Relaxed surfaces of MgIn4Se7 (P21)

Miller indices refer to the conventional cell with roughly a = 10.8 Å, b = 6.7 Å, c = 10.8 Å, beta = 120.0°. A slab's termination, or an adsorbate's site, needn't be the most stable one. Unless it was free, the lattice is the bulk crystal's, which may come from another functional.

A (20-1) slab (16 In, 4 Mg and 28 Se atoms), relaxed in r2SCAN:
48
Lattice="6.7892 0 0 0 18.9426 0 0 0 25.4183" pbc="T T F"
Se 2.444 1.498 7.106
Se 5.988 4.125 7.68
Se 2.529 16.427 7.909
In 3.679 3.355 8.238
Se 2.325 12.403 8.65
Mg 0.085 16.586 8.55
Se 5.95 18.904 8.73
In 3.308 18.753 8.824
Se 2.586 8.189 9.61
In 3.306 14.513 9.567
Se 5.954 14.498 9.583
In 3.441 10.56 10.041
Se 5.975 10.851 9.995
In 6.772 4.359 10.098
In 0.19 8.589 10.182
Se 2.597 4.501 10.291
In 6.767 0.328 11.204
Se 5.73 6.547 11.151
Se 2.584 0.16 11.312
Mg 3.3 2.606 11.894
Se 5.915 2.66 11.933
In 6.725 15.161 11.985
Se 2.59 15.294 12.017
Se 2.396 10.948 12.6
Se 5.791 17.435 12.819
Se 5.985 13.089 13.402
In 3.331 13.222 13.433
Se 2.52 6.78 13.485
Mg 6.695 6.835 13.525
Se 5.978 9.281 14.106
In 3.372 9.112 14.214
Se 2.335 2.894 14.267
Se 5.992 4.939 15.128
In 3.585 0.852 15.236
In 3.377 5.082 15.321
Se 2.58 17.533 15.424
In 0.046 17.823 15.377
Se 5.981 1.252 15.808
Se 2.56 13.886 15.836
In 6.701 13.87 15.852
In 6.702 9.63 16.594
Se 2.555 9.479 16.688
Se 5.72 15.98 16.769
Mg 3.48 11.797 16.868
In 0.284 6.085 17.181
Se 5.924 11.956 17.509
Se 2.593 5.316 17.738
Se 5.839 7.943 18.312

A (10-1) slab (32 In, 8 Mg and 56 Se atoms), relaxed in r2SCAN with the first 52 atoms held:
96
Lattice="10.9173 0 0 0 13.5784 0 0 0 33.3665" pbc="T T F"
Se 8.754 0.797 11.755
In 8.556 3.399 11.81
Se 8.754 7.587 11.755
In 8.556 10.189 11.81
In 3.969 0.025 12.731
In 3.969 6.814 12.731
Se 4.001 4.168 12.86
Se 4.001 10.958 12.86
Se 1.462 0.774 12.995
Se 1.462 7.563 12.995
In 1.494 3.419 13.124
In 1.494 10.208 13.124
In 7.824 0.005 14.045
In 7.824 6.794 14.045
Se 7.627 4.192 14.101
Se 7.627 10.981 14.101
Se 5.47 1.043 14.583
Se 5.47 7.832 14.583
In 0.814 0.004 15.442
In 0.814 6.793 15.442
Se 0.884 4.179 15.518
Se 0.884 10.969 15.518
Mg 9.347 3.435 15.889
Mg 9.347 10.224 15.889
Se 9.329 0.831 16.001
Se 9.329 7.62 16.001
Se 4.567 4.18 16.683
Se 4.567 10.969 16.683
In 4.739 6.691 16.952
In 4.739 13.48 16.952
Se 2.359 1.042 17.224
Se 2.359 7.831 17.224
Se 8.568 4.436 18.144
Se 8.568 11.226 18.144
In 6.187 3.296 18.417
In 6.187 10.085 18.417
Se 6.36 0.785 18.685
Se 6.36 7.574 18.685
Se 1.597 4.226 19.367
Se 1.597 11.015 19.367
Mg 1.579 0.041 19.48
Mg 1.579 6.83 19.48
Se 10.042 0.785 19.851
In 10.113 3.399 19.927
Se 10.042 7.574 19.851
In 10.113 10.188 19.927
Se 5.457 4.437 20.786
Se 5.457 11.227 20.786
Se 3.299 0.797 21.268
In 3.102 3.399 21.324
Se 3.299 7.587 21.268
In 3.102 10.189 21.324
Se 10.375 4.2 7.029
Se 6.983 0.964 7.507
Se 7.6 7.768 7.695
In 9.18 1.955 7.789
In 9.716 6.584 7.848
Se 1.15 7.343 8.42
Se 3.35 4.389 8.488
Se 3.128 11.221 8.603
Se 0.325 0.922 8.829
In 1.118 3.337 8.953
In 1.246 9.69 9.226
Mg 6.98 0.113 9.891
Se 7.104 4.285 9.884
Se 7.099 11.073 9.861
Mg 6.955 6.916 9.961
Se 4.506 7.642 10.349
Se 4.508 0.792 10.356
In 4.683 3.4 10.382
In 4.688 10.269 10.385
Se 0.033 11.096 11.134
Se 0.024 4.425 11.243
In 9.363 13.577 22.162
Se 6.886 0.813 22.267
Se 9.529 4.206 22.337
In 9.473 6.924 22.305
Se 9.481 10.967 22.385
In 7.047 3.486 22.626
Se 6.961 7.511 22.644
In 7.002 10.074 22.574
In 2.418 0.009 23.611
In 2.316 6.86 23.615
Se 2.113 10.997 23.644
Se 2.254 4.138 23.663
Se 10.633 1.044 24.226
Se 10.891 7.624 24.273
In 6.646 13.55 24.707
Mg 4.285 3.281 24.885
Mg 4.034 9.946 24.942
Se 6.363 10.937 24.992
Se 6.613 4.05 25.074
Se 4.151 0.781 25.472
Se 3.918 7.549 25.518
In 6.858 7.044 25.587
Se 9.176 13.396 25.688

A (001) slab (16 In, 4 Mg and 28 Se atoms), relaxed in r2SCAN with the first 28 atoms held:
48
Lattice="6.7892 0 0 0 10.9659 0 0 0 33.0931" pbc="T T F"
In 3.391 10.599 11.398
Se 6.004 10.568 11.497
Se 2.61 5.934 12.125
In 6.785 5.903 12.224
In 3.37 3.554 12.787
Se 6.015 3.458 12.879
Se 2.353 9.821 13.625
Se 5.958 7.583 14.03
Mg 3.354 7.476 14.07
Se 2.352 2.694 15.01
Se 6.004 0.423 15.271
In 3.493 0.276 15.554
In 6.784 6.634 16.309
Se 2.597 6.781 16.452
Se 5.992 4.185 16.641
In 3.39 4.331 16.785
In 0.098 10.69 17.539
Se 2.609 10.543 17.822
Se 5.746 8.272 18.084
Mg 6.749 3.49 19.023
Se 2.563 3.383 19.063
Se 5.747 1.145 19.468
Se 2.621 7.508 20.214
In 6.765 7.412 20.306
In 3.391 5.063 20.869
Se 6.004 5.032 20.968
Se 2.61 0.398 21.596
In 6.785 0.367 21.696
Se 2.541 5.718 7.049
Se 5.535 9.128 7.062
In 3.608 7.853 7.927
Se 6.283 2.824 8.384
In 0.587 5.104 8.481
Mg 6.547 9.14 9.359
Se 5.843 6.63 9.93
Se 2.257 8.845 9.879
In 6.711 2.013 10.76
Se 2.622 2.072 10.758
Se 6.017 8.894 22.335
In 3.316 8.952 22.333
Se 5.651 2.121 23.214
Se 2.448 4.335 23.163
Mg 3.152 1.826 23.735
In 3.982 5.862 24.613
Se 2.889 8.142 24.709
In 0.213 3.113 25.166
Se 2.14 1.838 26.031
Se 5.935 5.248 26.044

A (30-2) slab (24 In, 6 Mg and 42 Se atoms), relaxed in r2SCAN with the first 24 atoms held:
72
Lattice="6.7892 0 0 0 28.908 0 0 0 22.9881" pbc="T T F"
Se 2.352 1.015 10.832
Se 2.609 17.423 10.844
Se 2.563 25.812 10.763
In 6.765 5.249 10.901
In 6.784 9.321 10.873
In 6.785 13.47 10.906
Se 2.353 21.682 10.907
Mg 6.749 25.832 10.875
Se 2.621 5.322 11.012
Se 2.597 9.153 10.991
Se 2.61 13.562 10.955
In 0.098 17.674 11.04
In 3.493 19.523 11.948
Se 6.015 2.968 11.976
Se 6.004 23.635 12.033
Se 5.992 28.044 11.998
In 3.37 3.041 12.087
Mg 3.354 11.366 12.113
Se 5.747 15.516 12.081
Se 6.004 19.775 12.144
In 3.391 23.727 12.082
In 3.39 27.876 12.115
Se 5.746 7.275 12.156
Se 5.958 11.386 12.225
Se 2.596 11.343 7.059
Se 2.729 15.547 7.134
Se 2.759 19.597 7.112
Se 2.791 23.86 7.116
Se 2.37 3.132 7.183
Se 2.59 7.244 7.187
Se 2.644 27.739 7.317
Mg 0.135 7.26 7.778
In 0.483 23.856 7.843
In 0.391 15.659 7.901
In 0.255 28.026 7.944
In 0.49 19.716 7.954
In 3.451 1.075 8.255
Se 5.996 1.341 8.273
Se 5.992 5.021 8.43
Se 5.999 9.503 8.4
In 3.294 13.37 8.417
Se 6.029 13.385 8.374
Mg 3.331 21.726 8.373
In 3.34 5.057 8.458
In 3.346 9.411 8.497
Se 5.732 17.681 8.507
Se 5.733 25.831 8.468
Se 5.944 21.79 8.626
Se 2.549 15.407 14.362
In 6.735 3.233 14.53
Se 2.339 11.366 14.52
Se 2.338 19.516 14.482
In 6.74 27.786 14.491
Se 2.597 3.268 14.558
Mg 6.725 15.471 14.615
Se 2.634 23.813 14.614
In 6.689 23.828 14.571
Se 2.604 27.695 14.588
Se 2.602 6.949 14.715
In 0.056 7.215 14.733
In 3.65 9.171 15.044
In 3.885 17.482 15.034
In 3.878 13.341 15.145
In 3.786 21.539 15.087
Mg 3.53 1.03 15.21
Se 6.039 9.458 15.671
Se 5.985 1.045 15.801
Se 5.764 5.158 15.805
Se 6.186 13.338 15.872
Se 6.153 17.6 15.876
Se 6.124 21.651 15.854
Se 5.99 25.854 15.929
